Relaxed structures from a DFT study of these cases:
- an inhibitor layer of acetylacetone (enol) (bound by Hacac + OH* → C5H7O2* + H2O) on wurtzite CoO(0001) with 5.7 bridging OH per nm² (a model of cobalt's native oxide)
- a full inhibitor layer of acetylacetone (enol) (bound by Hacac + OH* → C5H7O2* + H2O) on wurtzite CoO(0001) with 5.7 bridging OH per nm² (a model of cobalt's native oxide)

They can include metastable forms and reference structures, such as a clean host or a free molecule. Learned potentials proposed many of the starting structures, and made any amorphous part.

A slab (Co48H16O56), relaxed in r2SCAN+rVV10 with the first 40 atoms held:
120
Lattice="12.7368 0 0 -6.3684 11.0304 0 0 0 27.5" pbc="T T F"
H 1.754 0.906 6
H 8.122 0.905 6.001
H 0.161 3.662 6
H 6.529 3.664 6.001
H -1.429 6.42 6.001
H 4.937 6.42 6
H -3.023 9.176 6.001
H 3.343 9.177 6.001
O 1.616 0.841 6.953
O 7.983 0.842 6.953
O 4.662 0.851 7.036
O 11.029 0.853 7.035
O 0.023 3.599 6.952
O 3.07 3.609 7.035
O 6.391 3.6 6.953
O 9.437 3.61 7.036
O -1.568 6.356 6.953
O 1.477 6.366 7.035
O 4.799 6.357 6.953
O 7.845 6.368 7.035
O -3.161 9.113 6.953
O -0.115 9.124 7.035
O 3.206 9.114 6.953
O 6.253 9.125 7.036
Co -0.131 1.685 7.573
Co 6.237 1.686 7.574
Co -1.722 4.443 7.574
Co 4.645 4.444 7.574
Co -3.314 7.199 7.574
Co 3.053 7.201 7.574
Co -4.906 9.958 7.574
Co 1.461 9.959 7.574
Co 3.227 1.888 7.74
Co 9.595 1.89 7.74
Co 1.635 4.645 7.739
Co 8.002 4.647 7.74
Co 0.044 7.403 7.741
Co 6.411 7.405 7.739
Co -1.549 10.16 7.74
Co 4.818 10.162 7.739
O -0.016 1.841 9.55
O 6.354 1.797 9.52
O 4.782 4.546 9.495
O -1.682 4.652 9.509
O 3.18 7.279 9.523
O -3.286 7.419 9.516
O 1.561 10.06 9.515
O -4.875 10.168 9.523
O 3.228 1.768 9.697
O 9.579 1.902 9.705
O 1.559 4.584 9.666
O 7.938 4.66 9.702
O 0.036 7.325 9.698
O 6.32 7.393 9.702
O -1.544 10.061 9.699
O 4.73 10.186 9.698
Co 7.962 0.882 10.125
Co -0.102 3.707 10.146
Co -1.677 6.499 10.126
Co 3.148 9.124 10.145
Co -3.259 9.256 10.131
Co 6.342 3.633 10.212
Co 3.194 3.667 10.235
Co 4.749 6.341 10.233
Co 1.56 0.954 10.269
Co 6.304 9.24 10.321
Co 4.837 0.873 10.374
Co 11.158 0.993 10.416
Co 9.528 3.756 10.381
Co 1.628 6.407 10.377
Co 7.92 6.508 10.384
Co 0.047 9.154 10.395
O 8.067 0.688 12.027
O -1.783 6.6 12.04
O 3.209 8.927 12.05
O 6.394 3.467 12.107
O -0.228 3.749 12.061
O 3.146 3.687 12.137
O 4.844 6.077 12.131
O -3.354 9.43 12.068
O 1.68 1.019 12.286
O 4.929 0.75 12.367
O 11.161 1.045 12.424
O 9.483 3.811 12.37
O 1.668 6.346 12.361
O 7.904 6.612 12.371
O 0.093 9.067 12.392
O 6.184 9.231 12.361
Co -5.001 10.217 12.486
Co 1.513 4.447 12.813
Co -1.655 4.814 12.83
Co 3.369 7.166 12.847
Co -3.235 7.607 12.826
Co 1.749 9.972 12.848
Co 6.587 1.698 12.858
Co 3.38 1.862 12.871
Co 9.413 1.904 12.866
Co 0.066 2.026 12.899
Co 7.779 4.684 12.867
Co -0.052 7.168 12.872
Co 6.151 7.31 12.933
Co -1.612 9.928 12.908
Co 4.514 10.166 12.889
Co 4.836 4.329 13.084
O 1.012 3.158 14.231
O -0.668 5.844 14.216
O -2.255 8.604 14.215
O 7.978 1.995 14.257
O 4.197 2.853 14.336
O 6.486 4.835 14.303
O 4.703 7.515 14.279
O 3.106 10.286 14.271
H 9.33 0.027 14.832
H 1.727 2.848 14.799
H 7.854 2.78 14.805
H -0.085 5.358 14.809
H -1.702 8.122 14.839
H 4.557 8.298 14.821
H 6.42 5.55 14.943
H 4.82 2.474 14.965

A slab (C15Co48H34O59), relaxed in r2SCAN+rVV10 with the first 40 atoms held:
156
Lattice="12.7368 0 0 -6.3684 11.0304 0 0 0 27.5" pbc="T T F"
H 1.754 0.906 6
H 8.122 0.905 6.001
H 0.161 3.662 6
H 6.529 3.664 6.001
H -1.429 6.42 6.001
H 4.937 6.42 6
H -3.023 9.176 6.001
H 3.343 9.177 6.001
O 1.616 0.841 6.953
O 7.983 0.842 6.953
O 4.662 0.851 7.036
O 11.029 0.853 7.035
O 0.023 3.599 6.952
O 3.07 3.609 7.035
O 6.391 3.6 6.953
O 9.437 3.61 7.036
O -1.568 6.356 6.953
O 1.477 6.366 7.035
O 4.799 6.357 6.953
O 7.845 6.368 7.035
O -3.161 9.113 6.953
O -0.115 9.124 7.035
O 3.206 9.114 6.953
O 6.253 9.125 7.036
Co -0.131 1.685 7.573
Co 6.237 1.686 7.574
Co -1.722 4.443 7.574
Co 4.645 4.444 7.574
Co -3.314 7.199 7.574
Co 3.053 7.201 7.574
Co -4.906 9.958 7.574
Co 1.461 9.959 7.574
Co 3.227 1.888 7.74
Co 9.595 1.89 7.74
Co 1.635 4.645 7.739
Co 8.002 4.647 7.74
Co 0.044 7.403 7.741
Co 6.411 7.405 7.739
Co -1.549 10.16 7.74
Co 4.818 10.162 7.739
O 6.357 1.808 9.545
O -0.075 1.908 9.508
O -1.684 4.623 9.516
O 4.736 4.558 9.518
O 3.147 7.338 9.538
O -3.263 7.404 9.513
O 1.545 10.105 9.522
O -4.844 10.183 9.501
O 3.246 1.765 9.689
O 9.535 1.886 9.7
O 1.615 4.557 9.696
O 7.914 4.641 9.704
O 0.045 7.266 9.688
O 6.331 7.404 9.694
O -1.56 10.071 9.683
O 4.729 10.16 9.691
Co 1.511 0.994 10.146
Co -1.675 6.464 10.14
Co -3.265 9.25 10.141
Co 7.948 0.893 10.232
Co 6.309 3.647 10.207
Co -0.089 3.735 10.197
Co 4.728 6.389 10.17
Co 3.119 9.183 10.196
Co 3.203 3.617 10.329
Co 7.937 6.5 10.345
Co 0.028 9.127 10.307
Co 6.352 9.277 10.309
Co 4.834 0.865 10.386
Co 11.142 0.988 10.364
Co 9.519 3.73 10.381
Co 1.64 6.383 10.401
O 1.441 1.092 12.06
O -0.152 3.832 12.114
O 4.839 6.228 12.099
O -1.775 6.535 12.058
O 3.15 9.119 12.132
O -3.316 9.356 12.055
O 8.085 0.77 12.166
O 6.338 3.561 12.158
O 11.174 0.998 12.32
O 3.256 3.475 12.28
O 9.459 3.798 12.34
O 7.903 6.595 12.34
O 0.053 8.975 12.253
O 6.383 9.356 12.278
O 4.922 0.746 12.387
O 1.734 6.289 12.406
Co 6.209 7.468 12.746
Co 3.189 1.611 12.837
Co 6.519 1.745 12.793
Co 7.829 4.692 12.807
Co -0.028 7.105 12.822
Co 3.346 7.308 12.769
Co -3.219 7.571 12.816
Co -4.788 10.347 12.828
Co -0.033 2.044 12.916
Co 1.6 4.367 12.925
Co -1.668 4.775 12.909
Co -1.582 9.86 12.918
Co 4.688 10.147 12.906
Co 4.802 4.465 12.975
Co 1.602 9.996 12.95
Co 9.511 1.839 13.052
O 4.749 8.117 14.037
O 2.576 0.327 14.24
O 7.769 2.219 14.307
O 1.006 3.06 14.304
O -0.641 5.867 14.277
O -2.275 8.56 14.269
O 3.315 10.738 14.327
O 6.576 5.024 14.368
O 10.519 2.69 14.592
O 3.818 4.743 14.682
O 0.63 9.998 14.686
H 1.673 2.563 14.792
H -0.005 5.365 14.801
H -1.656 8.036 14.792
H -3.196 10.841 14.794
H 4.799 7.789 14.941
H 8.094 7.101 15.294
C 6.516 5.682 15.459
C 7.74 2.429 15.57
C 3.395 10.524 15.587
C 4.045 5.426 15.728
H 11.569 0.589 15.845
H 5.694 2.952 15.789
C 10.167 2.981 15.775
H 8.582 5.54 15.938
H 2.294 6.597 15.948
C 1.005 9.89 15.893
H 5.396 9.877 15.878
H 6.044 1.246 16.02
C 7.788 6.29 15.967
C 6.41 2.254 16.233
C 5.313 5.865 16.159
C 4.749 10.694 16.211
C 8.867 2.813 16.297
H -0.528 3.216 16.34
C 2.306 10.131 16.368
H -1.516 4.661 16.512
C 2.825 5.82 16.514
H 2.151 4.964 16.592
H -1.017 9.838 16.587
C -1.508 3.575 16.657
H -0.136 8.333 16.784
C -0.047 9.422 16.864
H 7.689 6.69 16.974
H 5.358 6.416 17.09
H 6.45 2.411 17.31
H 4.711 10.7 17.299
H 8.73 3.013 17.351
H 2.478 9.999 17.428
H 3.061 6.211 17.502
H -1.685 3.37 17.713
H 0.195 9.67 17.897
